Relaxed surfaces of Ti5N4 (I4/m)

Miller indices refer to the conventional cell with roughly a = 6.7 Å, c = 4.2 Å. A slab's termination, or an adsorbate's site, needn't be the most stable one. Unless it was free, the lattice is the bulk crystal's, which may come from another functional.

A (001) slab (32 N and 40 Ti atoms), relaxed in r2SCAN:
72
Lattice="9.429 0 0 0.0001 9.4284 0 0 0 21.0742" pbc="T T F"
N 1.919 0.926 7.283
N 8.503 1.919 7.282
N 5.64 2.795 7.282
N 2.796 3.788 7.283
N 6.634 5.64 7.283
N 3.789 6.634 7.282
N 0.926 7.509 7.282
N 7.51 8.503 7.283
Ti 0 0 7.414
Ti 4.715 4.714 7.414
Ti 6.749 0.962 7.465
Ti 3.752 2.034 7.465
Ti 0.962 2.68 7.465
Ti 7.395 3.752 7.465
Ti 2.034 5.676 7.465
Ti 8.467 6.748 7.465
Ti 5.677 7.395 7.465
Ti 2.68 8.466 7.465
Ti 4.715 0 9.455
Ti 1.956 0.949 9.498
N 6.599 0.946 9.474
N 3.768 1.885 9.474
Ti 8.48 1.956 9.498
N 0.946 2.829 9.474
Ti 5.663 2.758 9.498
Ti 2.758 3.765 9.498
N 7.544 3.768 9.474
Ti 0 4.714 9.455
N 1.885 5.66 9.474
Ti 6.671 5.663 9.498
N 8.483 6.599 9.474
Ti 3.766 6.671 9.498
Ti 0.949 7.472 9.498
N 5.661 7.544 9.474
N 2.83 8.482 9.474
Ti 7.473 8.48 9.498
Ti 0 0 11.62
N 1.885 0.946 11.6
Ti 6.671 0.949 11.576
N 8.483 1.885 11.6
Ti 3.766 1.956 11.576
Ti 0.949 2.758 11.576
N 5.661 2.829 11.6
N 2.83 3.768 11.6
Ti 7.473 3.765 11.576
Ti 4.715 4.714 11.62
Ti 1.956 5.663 11.576
N 6.599 5.66 11.6
N 3.768 6.599 11.6
Ti 8.48 6.671 11.576
N 0.946 7.544 11.6
Ti 5.663 7.472 11.576
Ti 2.758 8.48 11.576
N 7.544 8.482 11.6
Ti 2.034 0.962 13.609
Ti 8.467 2.034 13.609
Ti 5.677 2.68 13.609
Ti 2.68 3.752 13.609
Ti 6.749 5.676 13.609
Ti 3.752 6.748 13.609
Ti 0.962 7.395 13.609
Ti 7.395 8.466 13.609
Ti 4.715 0 13.66
Ti 0 4.714 13.66
N 6.633 0.926 13.792
N 3.789 1.919 13.792
N 0.926 2.795 13.792
N 7.51 3.788 13.792
N 1.919 5.64 13.792
N 8.503 6.634 13.792
N 5.64 7.509 13.792
N 2.796 8.503 13.792

A (001) slab with H added as an adsorbate (1 H, 32 N and 40 Ti atoms), relaxed in r2SCAN with the first 36 atoms held:
73
Lattice="0.0001 9.4284 0 -9.429 0 0 0 0 21.0742" pbc="T T F"
N -7.51 0.926 6.033
N -0.926 1.919 6.033
N -3.789 2.795 6.033
N -6.633 3.788 6.033
N -2.796 5.64 6.033
N -5.64 6.634 6.033
N -8.503 7.509 6.033
N -1.919 8.502 6.033
Ti 0 0 6.165
Ti -2.681 0.962 6.216
Ti -5.677 2.034 6.216
Ti -8.467 2.681 6.216
Ti -2.034 3.752 6.216
Ti -4.714 4.714 6.165
Ti -7.395 5.676 6.216
Ti -0.962 6.748 6.216
Ti -3.752 7.395 6.216
Ti -6.748 8.466 6.216
Ti -4.715 0 8.205
Ti -7.473 0.949 8.248
N -2.83 0.946 8.224
N -5.661 1.885 8.224
Ti -0.949 1.956 8.248
N -8.483 2.83 8.224
Ti -3.766 2.758 8.248
Ti -6.671 3.765 8.248
N -1.885 3.768 8.224
Ti 0 4.714 8.205
N -7.544 5.66 8.224
Ti -2.758 5.663 8.248
N -0.946 6.599 8.224
Ti -5.663 6.671 8.248
Ti -8.48 7.472 8.248
N -3.768 7.544 8.224
N -6.599 8.482 8.224
Ti -1.956 8.48 8.248
Ti 0 0 10.337
N -7.544 0.947 10.35
Ti -2.762 0.949 10.325
N -0.947 1.884 10.35
Ti -5.665 1.957 10.327
Ti -8.48 2.762 10.325
N -3.77 2.827 10.349
N -6.602 3.77 10.349
Ti -1.957 3.764 10.327
Ti -7.471 5.665 10.327
N -2.827 5.659 10.349
N -5.659 6.602 10.349
Ti -0.949 6.666 10.325
N -8.482 7.544 10.35
Ti -3.764 7.471 10.327
Ti -6.667 8.48 10.325
N -1.884 8.482 10.35
Ti -4.714 4.714 10.364
H 0 0 12.349
Ti -4.714 0 12.42
Ti -7.396 0.969 12.36
Ti -0.969 2.032 12.36
Ti -3.754 2.677 12.359
Ti -6.752 3.754 12.359
Ti 0 4.714 12.42
Ti -2.677 5.674 12.359
Ti -5.674 6.751 12.359
Ti -8.46 7.396 12.36
Ti -2.033 8.459 12.36
N -2.798 0.927 12.542
N -5.639 1.919 12.545
N -8.503 2.799 12.542
N -1.919 3.789 12.545
N -7.51 5.639 12.545
N -0.926 6.63 12.542
N -3.79 7.509 12.545
N -6.63 8.502 12.542

A (001) slab (32 N and 40 Ti atoms), relaxed in HSE06+D4 with the first 36 atoms held:
72
Lattice="0.0001 9.4284 0 -9.429 0 0 0 0 21.0742" pbc="T T F"
N -7.51 0.926 6.033
N -0.926 1.919 6.033
N -3.789 2.795 6.033
N -6.633 3.788 6.033
N -2.796 5.64 6.033
N -5.64 6.634 6.033
N -8.503 7.509 6.033
N -1.919 8.502 6.033
Ti 0 0 6.165
Ti -2.681 0.962 6.216
Ti -5.677 2.034 6.216
Ti -8.467 2.681 6.216
Ti -2.034 3.752 6.216
Ti -4.714 4.714 6.165
Ti -7.395 5.676 6.216
Ti -0.962 6.748 6.216
Ti -3.752 7.395 6.216
Ti -6.748 8.466 6.216
Ti -4.715 0 8.205
Ti -7.473 0.949 8.248
N -2.83 0.946 8.224
N -5.661 1.885 8.224
Ti -0.949 1.956 8.248
N -8.483 2.83 8.224
Ti -3.766 2.758 8.248
Ti -6.671 3.765 8.248
N -1.885 3.768 8.224
Ti 0 4.714 8.205
N -7.544 5.66 8.224
Ti -2.758 5.663 8.248
N -0.946 6.599 8.224
Ti -5.663 6.671 8.248
Ti -8.48 7.472 8.248
N -3.768 7.544 8.224
N -6.599 8.482 8.224
Ti -1.956 8.48 8.248
Ti 0 0 10.318
N -7.547 0.946 10.304
Ti -2.74 0.952 10.276
N -0.946 1.881 10.304
Ti -5.666 1.975 10.276
Ti -8.477 2.74 10.276
N -3.769 2.833 10.304
N -6.596 3.768 10.304
Ti -1.975 3.763 10.276
Ti -4.714 4.714 10.318
Ti -7.454 5.666 10.276
N -2.833 5.66 10.304
N -5.66 6.596 10.304
Ti -0.952 6.689 10.276
N -8.483 7.547 10.304
Ti -3.763 7.454 10.276
Ti -6.689 8.477 10.276
N -1.881 8.483 10.304
Ti -4.715 0 12.28
Ti -7.369 0.956 12.284
Ti -0.957 2.06 12.284
Ti -3.758 2.655 12.284
Ti -6.774 3.758 12.284
Ti 0 4.714 12.28
Ti -2.655 5.671 12.284
Ti -5.671 6.774 12.284
Ti -8.472 7.369 12.284
Ti -2.06 8.472 12.284
N -2.796 0.924 12.461
N -5.639 1.919 12.461
N -8.505 2.795 12.461
N -1.918 3.79 12.461
N -7.511 5.638 12.461
N -0.924 6.633 12.461
N -3.79 7.51 12.461
N -6.633 8.504 12.461

A (001) slab with H added as an adsorbate (1 H, 32 N and 40 Ti atoms), relaxed in HSE06+D4 with the first 36 atoms held:
73
Lattice="0.0001 9.4284 0 -9.429 0 0 0 0 21.0742" pbc="T T F"
N -7.51 0.926 6.033
N -0.926 1.919 6.033
N -3.789 2.795 6.033
N -6.633 3.788 6.033
N -2.796 5.64 6.033
N -5.64 6.634 6.033
N -8.503 7.509 6.033
N -1.919 8.502 6.033
Ti 0 0 6.165
Ti -2.681 0.962 6.216
Ti -5.677 2.034 6.216
Ti -8.467 2.681 6.216
Ti -2.034 3.752 6.216
Ti -4.714 4.714 6.165
Ti -7.395 5.676 6.216
Ti -0.962 6.748 6.216
Ti -3.752 7.395 6.216
Ti -6.748 8.466 6.216
Ti -4.715 0 8.205
Ti -7.473 0.949 8.248
N -2.83 0.946 8.224
N -5.661 1.885 8.224
Ti -0.949 1.956 8.248
N -8.483 2.83 8.224
Ti -3.766 2.758 8.248
Ti -6.671 3.765 8.248
N -1.885 3.768 8.224
Ti 0 4.714 8.205
N -7.544 5.66 8.224
Ti -2.758 5.663 8.248
N -0.946 6.599 8.224
Ti -5.663 6.671 8.248
Ti -8.48 7.472 8.248
N -3.768 7.544 8.224
N -6.599 8.482 8.224
Ti -1.956 8.48 8.248
Ti 0 0 10.296
N -7.549 0.945 10.304
Ti -2.743 0.952 10.275
N -0.945 1.88 10.304
Ti -5.671 1.978 10.278
Ti -8.477 2.743 10.275
N -3.771 2.826 10.304
N -6.602 3.771 10.304
Ti -1.978 3.758 10.278
Ti -4.714 4.714 10.319
Ti -7.451 5.67 10.278
N -2.826 5.657 10.304
N -5.657 6.602 10.304
Ti -0.952 6.685 10.276
N -8.484 7.549 10.304
Ti -3.758 7.45 10.278
Ti -6.686 8.477 10.275
N -1.88 8.484 10.304
Ti -4.714 0 12.293
H 0 0 12.287
Ti -7.38 0.965 12.288
Ti -0.965 2.049 12.288
Ti -3.76 2.652 12.283
Ti -6.776 3.76 12.283
Ti 0 4.714 12.293
Ti -2.652 5.668 12.283
Ti -5.669 6.776 12.283
Ti -8.464 7.38 12.288
Ti -2.049 8.463 12.288
N -2.802 0.925 12.461
N -5.638 1.916 12.465
N -8.504 2.802 12.461
N -1.916 3.79 12.465
N -7.513 5.638 12.464
N -0.924 6.626 12.461
N -3.791 7.512 12.465
N -6.626 8.504 12.461
